Relaxed point defects in AgKTe (P4/nmm)

Each is one defect in a periodic cell, named by the atoms that it adds and removes. Nearby atoms may have rearranged, and its site needn't be the most stable one. Unless it was free, the lattice is the bulk crystal's, which may come from another functional.

K in place of one Te atom (Ag16K17Te15, charge -1), relaxed in r2SCAN:
48
Lattice="0 9.6144 -7.9369 9.6144 0 -7.9369 -9.6144 0 -7.9369" pbc="T T T"
K -1.342 8.271 -21.382
K 1.21 5.912 -18.536
Te 3.571 8.455 -17.752
Te -1.272 3.684 -17.67
Te -5.938 8.344 -17.661
Te -1.161 8.452 -17.735
Ag -1.125 6.08 -16.008
Ag -3.534 8.488 -16.005
Ag 3.502 6.199 -15.935
Ag 1.167 8.152 -15.883
Ag 5.827 8.519 -15.937
Ag -0.782 1.279 -15.687
Ag 1.128 3.169 -15.694
Ag -8.343 8.849 -15.691
Te -3.604 6.009 -14.389
Te 6.007 6.009 -14.387
Te 1.173 5.912 -14.192
K 3.736 3.733 -13.442
K -1.379 3.789 -13.363
K -5.829 8.242 -13.36
K 3.592 8.427 -13.269
K -6.002 3.614 -13.245
K -1.207 8.408 -13.247
K 1.175 1.196 -12.947
K 6.007 6.012 -10.673
K -3.701 1.208 -10.593
K 6.112 1.201 -10.606
K 1.201 6.112 -10.602
K -3.605 6.011 -10.506
K 1.211 1.207 -9.811
Te -1.156 3.572 -9.822
Te 3.573 3.574 -9.789
Te -6.002 3.614 -9.47
Te -1.205 8.408 -9.477
Ag 5.952 3.52 -8.068
Ag 3.525 5.949 -8.065
Ag -3.412 3.505 -8
Ag -1.099 5.825 -8
Ag -1.457 1.166 -7.943
Ag 3.874 1.24 -7.944
Ag 1.238 3.872 -7.946
Ag -6.436 1.128 -7.738
Te 1.206 1.202 -6.434
Te -3.697 1.176 -6.261
Te 1.229 6.111 -6.255
Te 6.107 1.23 -6.247
K -1.185 3.595 -5.337
K 1.204 1.206 -2.666

K in place of one Te atom (Ag16K17Te15, charge +2, atomic moments summing to 0.4 μB), relaxed in r2SCAN:
48
Lattice="0 9.6144 -7.9369 9.6144 0 -7.9369 -9.6144 0 -7.9369" pbc="T T T"
K -1.27 8.344 -21.229
K 1.208 6.162 -18.595
Te -1.185 8.432 -17.601
Te 3.584 8.437 -17.558
Te -1.172 3.581 -17.43
Te -6.036 8.443 -17.429
Ag 1.178 4.299 -16.083
Ag -1.169 6.186 -15.832
Ag 3.547 6.162 -15.829
Ag -3.432 8.443 -15.834
Ag 1.174 8.408 -15.844
Ag 5.861 8.475 -15.831
K 1.199 1.205 -15.168
Te -3.604 6.01 -14.209
Te 6.012 6.009 -14.227
Te 1.196 6.1 -14.03
K -1.273 3.679 -13.27
K 3.676 3.674 -13.292
K -5.936 8.342 -13.271
K -6.015 3.601 -13.102
K -1.194 8.42 -13.102
K 3.599 8.421 -13.141
K -3.456 1.207 -10.655
K 5.859 1.197 -10.659
K 1.198 5.862 -10.656
K 1.205 1.202 -10.512
K 6.011 6.01 -10.513
K -3.604 6.012 -10.443
Te 3.589 3.591 -9.663
Te -1.177 3.585 -9.629
Te -6.054 3.562 -9.458
Te -1.154 8.462 -9.459
Ag -5.319 1.179 -8.144
Ag 7.72 1.232 -8.147
Ag 1.228 7.726 -8.146
Ag -1.2 1.184 -7.907
Ag 3.612 1.231 -7.906
Ag -3.452 3.548 -7.899
Ag 1.222 3.608 -7.909
Ag 5.834 3.577 -7.896
Ag 3.579 5.837 -7.895
Ag -1.139 5.856 -7.896
Te 1.204 1.202 -6.259
Te -3.511 1.196 -6.097
Te 5.918 1.211 -6.091
Te 1.211 5.918 -6.096
K -1.192 3.599 -5.203
K 1.203 1.203 -2.75

Ag in place of one Te atom (Ag17K16Te15, charge +1), relaxed in r2SCAN:
48
Lattice="0 9.6144 -7.9369 9.6144 0 -7.9369 -9.6144 0 -7.9369" pbc="T T T"
K -1.212 8.409 -21.241
K 1.204 6.025 -18.507
Te -1.196 8.432 -17.612
Te 3.576 8.434 -17.572
Te -1.215 3.615 -17.471
Te -6.01 8.41 -17.472
Ag 1.176 3.733 -15.918
Ag -1.193 6.135 -15.851
Ag -3.494 8.419 -15.853
Ag 1.159 8.363 -15.869
Ag 3.583 6.12 -15.832
Ag 5.894 8.433 -15.836
Ag 1.19 1.2 -14.7
Te -3.612 6.004 -14.196
Te 6.008 6.01 -14.187
Te 1.185 5.992 -14.142
K -1.216 3.615 -13.28
K 3.605 3.612 -13.305
K -6.005 8.404 -13.281
K -6.024 3.599 -13.162
K -1.201 8.423 -13.164
K 3.579 8.43 -13.193
K -3.601 1.213 -10.563
K 5.989 1.197 -10.582
K 1.185 6.001 -10.574
K 1.195 1.205 -10.506
K -3.612 6.012 -10.521
K 6.002 6.01 -10.536
Te 3.584 3.598 -9.678
Te -1.191 3.59 -9.637
Te -6.013 3.615 -9.507
Te -1.211 8.417 -9.506
Ag -5.89 1.189 -7.984
Ag 8.267 1.226 -7.982
Ag 1.21 8.278 -7.983
Ag -1.25 1.173 -7.931
Ag 3.654 1.242 -7.932
Ag -3.508 3.593 -7.904
Ag 5.885 3.576 -7.916
Ag 1.227 3.655 -7.931
Ag -1.188 5.91 -7.904
Ag 3.577 5.894 -7.915
Te 1.196 1.202 -6.292
Te -3.629 1.193 -6.217
Te 6.02 1.208 -6.194
Te 1.2 6.029 -6.201
K -1.191 3.586 -5.258
K 1.195 1.203 -2.597

Ag in place of one Te atom (Ag17K16Te15, charge +3), relaxed in r2SCAN:
48
Lattice="0 9.6144 -7.9369 9.6144 0 -7.9369 -9.6144 0 -7.9369" pbc="T T T"
K -1.266 8.349 -21.25
K 1.216 6.05 -18.52
Te -1.2 8.416 -17.629
Te 3.579 8.447 -17.575
Te -1.164 3.57 -17.372
Te -6.046 8.451 -17.368
Ag 1.159 4.004 -15.896
Ag 1.149 8.32 -15.872
Ag 1.189 1.195 -15.826
Ag -1.155 6.18 -15.835
Ag 3.512 6.188 -15.823
Ag -3.44 8.457 -15.841
Ag 5.839 8.514 -15.825
Te 6.011 6.011 -14.271
Te -3.605 6.008 -14.235
Te 1.187 6.05 -14.041
K -1.277 3.682 -13.264
K 3.675 3.675 -13.314
K -5.932 8.338 -13.268
K 3.603 8.414 -13.162
K -6.001 3.614 -13.126
K -1.206 8.41 -13.131
K -3.566 1.218 -10.577
K 5.973 1.19 -10.593
K 1.192 5.972 -10.587
K 6.011 6.01 -10.528
K 1.204 1.205 -10.392
K -3.603 6.013 -10.415
Te 3.607 3.607 -9.693
Te -1.17 3.58 -9.637
Te -6.074 3.545 -9.373
Te -1.126 8.486 -9.371
Ag -5.616 1.166 -7.959
Ag 7.999 1.249 -7.955
Ag 1.248 8.003 -7.956
Ag -1.288 1.151 -7.933
Ag 3.705 1.258 -7.932
Ag -3.434 3.512 -7.891
Ag 5.845 3.554 -7.902
Ag 1.257 3.7 -7.935
Ag -1.103 5.843 -7.889
Ag 3.56 5.84 -7.899
Te 1.206 1.203 -6.417
Te -3.565 1.186 -6.11
Te 5.964 1.219 -6.092
Te 1.218 5.967 -6.099
K -1.201 3.604 -5.228
K 1.211 1.21 -2.987

Ag in place of one Te atom (Ag17K16Te15, charge -1), relaxed in r2SCAN:
48
Lattice="0 9.6144 -7.9369 9.6144 0 -7.9369 -9.6144 0 -7.9369" pbc="T T T"
K -1.095 8.52 -21.521
K 1.212 5.987 -18.475
Te -1.338 3.745 -17.827
Te -5.872 8.28 -17.827
Te -1.199 8.422 -17.702
Te 3.539 8.485 -17.526
Ag -3.606 3.703 -15.949
Ag -5.905 6.012 -15.949
Ag -1.295 6.016 -15.948
Ag 3.51 6.103 -15.88
Ag -3.606 8.309 -15.947
Ag 1.07 8.543 -15.891
Ag 5.919 8.509 -15.878
Ag -1.289 1.744 -15.63
Ag 0.659 3.694 -15.631
Ag -7.874 8.325 -15.631
Ag 1.199 1.203 -14.645
Te 6.011 6.011 -14.328
Te 1.128 6.118 -14.204
Te -3.603 6.009 -14.144
K 3.501 3.5 -13.587
K 3.594 8.425 -13.342
K -6.013 3.604 -13.085
K -1.319 3.725 -13.067
K -5.889 8.291 -13.065
K -1.195 8.42 -13.085
K 1.205 1.205 -10.784
K 6.009 6.013 -10.847
K -3.633 1.213 -10.533
K 6.036 1.195 -10.536
K 1.194 6.037 -10.536
K -3.604 6.014 -10.354
Te 3.603 3.604 -9.765
Te -1.135 3.538 -9.591
Te -6.042 3.577 -9.395
Te -1.172 8.446 -9.395
Ag -1.062 1.074 -7.954
Ag 1.33 3.473 -7.955
Ag 3.48 1.336 -7.948
Ag -3.516 3.515 -7.944
Ag -1.105 5.921 -7.941
Ag -5.919 0.653 -7.681
Te -3.491 1.131 -6.278
Te 5.905 1.276 -6.267
Te 1.277 5.904 -6.271
Te 1.201 1.202 -6.115
K -1.187 3.595 -5.405
K 1.204 1.208 -2.283

Ag in place of one Te atom (Ag17K16Te15, charge -3, atomic moments summing to 1 μB), relaxed in r2SCAN:
48
Lattice="0 9.6144 -7.9369 9.6144 0 -7.9369 -9.6144 0 -7.9369" pbc="T T T"
K -1.175 8.451 -21.149
K 1.192 6.006 -18.467
Te -1.288 3.691 -17.841
Te -5.941 8.338 -17.838
Te -1.225 8.404 -17.492
Te 3.628 8.384 -17.539
Ag -3.452 3.619 -15.934
Ag -1.223 5.843 -15.932
Ag 3.616 5.89 -15.899
Ag -6.005 6.173 -15.931
Ag -3.787 8.406 -15.931
Ag 1.225 8.443 -15.865
Ag 6.129 8.397 -15.904
Ag -0.868 1.291 -15.614
Ag 1.111 3.252 -15.629
Ag -8.35 8.77 -15.629
Te 1.186 6.025 -14.267
Te -3.607 6.006 -14.204
Te 6.004 6.006 -14.209
Ag 1.19 1.203 -13.799
K 3.611 8.398 -13.354
K -6.008 3.613 -13.325
K -1.216 8.405 -13.333
K -1.205 3.61 -13.17
K 3.558 3.574 -13.219
K -6.022 8.413 -13.174
K 6 6.016 -10.666
K -3.611 6.011 -10.604
K -3.616 1.198 -10.531
K 1.197 1.201 -10.477
K 6.012 1.206 -10.529
K 1.198 6.017 -10.534
Te -1.223 8.393 -9.752
Te -5.994 3.627 -9.742
Te -1.238 3.639 -9.595
Te 3.61 3.622 -9.558
Ag -3.738 3.616 -7.964
Ag -1.221 6.138 -7.962
Ag -1.182 1.237 -7.921
Ag 3.574 1.17 -7.923
Ag 1.171 3.578 -7.928
Ag -6.363 1.12 -7.676
Te -3.599 1.195 -6.331
Te 5.987 1.213 -6.327
Te 1.205 5.993 -6.333
Te 1.199 1.204 -6.2
K -1.221 3.622 -5.421
K 1.196 1.207 -2.519

Ag in place of one Te atom (Ag17K16Te15, charge +2, atomic moments summing to 0.6 μB), relaxed in r2SCAN:
48
Lattice="0 9.6144 -7.9369 9.6144 0 -7.9369 -9.6144 0 -7.9369" pbc="T T T"
K -1.229 8.387 -21.273
K 1.215 6.043 -18.524
Te -1.194 8.422 -17.621
Te 3.58 8.44 -17.567
Te -1.193 3.596 -17.431
Te -6.021 8.421 -17.43
Ag 1.171 3.891 -15.935
Ag -1.161 6.146 -15.857
Ag 1.154 8.345 -15.87
Ag -3.47 8.449 -15.859
Ag 3.531 6.149 -15.838
Ag 5.876 8.502 -15.842
Ag 1.191 1.197 -15.137
Te 6.012 6.013 -14.257
Te -3.604 6.008 -14.224
Te 1.188 6.016 -14.108
K -1.236 3.644 -13.285
K 3.636 3.637 -13.337
K -5.971 8.379 -13.289
K 3.599 8.419 -13.173
K -6.005 3.61 -13.146
K -1.202 8.413 -13.149
K -3.572 1.216 -10.585
K 5.982 1.195 -10.6
K 1.194 5.982 -10.594
K 1.204 1.205 -10.45
K 6.01 6.011 -10.546
K -3.602 6.014 -10.446
Te 3.601 3.602 -9.684
Te -1.175 3.581 -9.631
Te -6.029 3.589 -9.45
Te -1.178 8.44 -9.447
Ag -5.729 1.176 -7.999
Ag 8.113 1.237 -8.001
Ag 1.231 8.118 -7.999
Ag -1.266 1.156 -7.932
Ag 3.679 1.25 -7.931
Ag -3.47 3.529 -7.906
Ag 5.879 3.561 -7.923
Ag 1.25 3.675 -7.933
Ag -1.115 5.879 -7.905
Ag 3.567 5.876 -7.92
Te 1.204 1.202 -6.322
Te -3.599 1.189 -6.175
Te 6.006 1.219 -6.162
Te 1.22 6.004 -6.166
K -1.195 3.599 -5.241
K 1.202 1.204 -2.689

Ag in place of one Te atom (Ag17K16Te15, charge -2, atomic moments summing to 0.4 μB), relaxed in r2SCAN:
48
Lattice="0 9.6144 -7.9369 9.6144 0 -7.9369 -9.6144 0 -7.9369" pbc="T T T"
K -1.039 8.582 -21.473
K 1.201 6.006 -18.467
Te -1.232 8.39 -17.597
Te 3.547 8.463 -17.462
Ag -3.518 3.736 -15.928
Ag -1.335 5.915 -15.925
Ag 3.575 6.036 -15.865
Ag -5.887 6.11 -15.926
Ag -3.712 8.289 -15.927
Ag 5.974 8.439 -15.867
Ag 1.067 8.554 -15.859
Ag -1.228 1.704 -15.68
Ag 0.699 3.625 -15.688
Ag -7.925 8.396 -15.689
Ag 1.195 1.202 -14.411
Te 6.005 6.008 -14.244
Te 1.127 6.091 -14.229
Te -3.613 6.01 -14.07
K 3.431 3.437 -13.534
K 3.588 8.421 -13.397
K -6.014 3.613 -13.126
K -1.214 8.414 -13.124
K -1.233 3.632 -13.044
K -5.996 8.394 -13.047
K 6.006 6.006 -10.796
K 1.19 1.204 -10.661
K -3.617 1.209 -10.528
K 6.007 1.197 -10.528
K 1.19 6.016 -10.529
K -3.614 6.011 -10.411
Te 8.255 3.757 -9.986
Te 3.748 8.259 -9.99
Te 3.625 3.633 -9.659
Te -6.017 3.615 -9.493
Te -1.166 3.562 -9.529
Te -1.215 8.41 -9.494
Ag -1.062 1.079 -7.923
Ag 3.46 1.332 -7.921
Ag 1.318 3.464 -7.926
Ag -3.594 3.58 -7.932
Ag -1.177 5.988 -7.93
Ag -5.998 0.705 -7.75
Te -3.529 1.137 -6.295
Te 5.922 1.274 -6.293
Te 1.266 5.932 -6.296
Te 1.196 1.201 -6.072
K -1.201 3.598 -5.458
K 1.194 1.202 -2.288
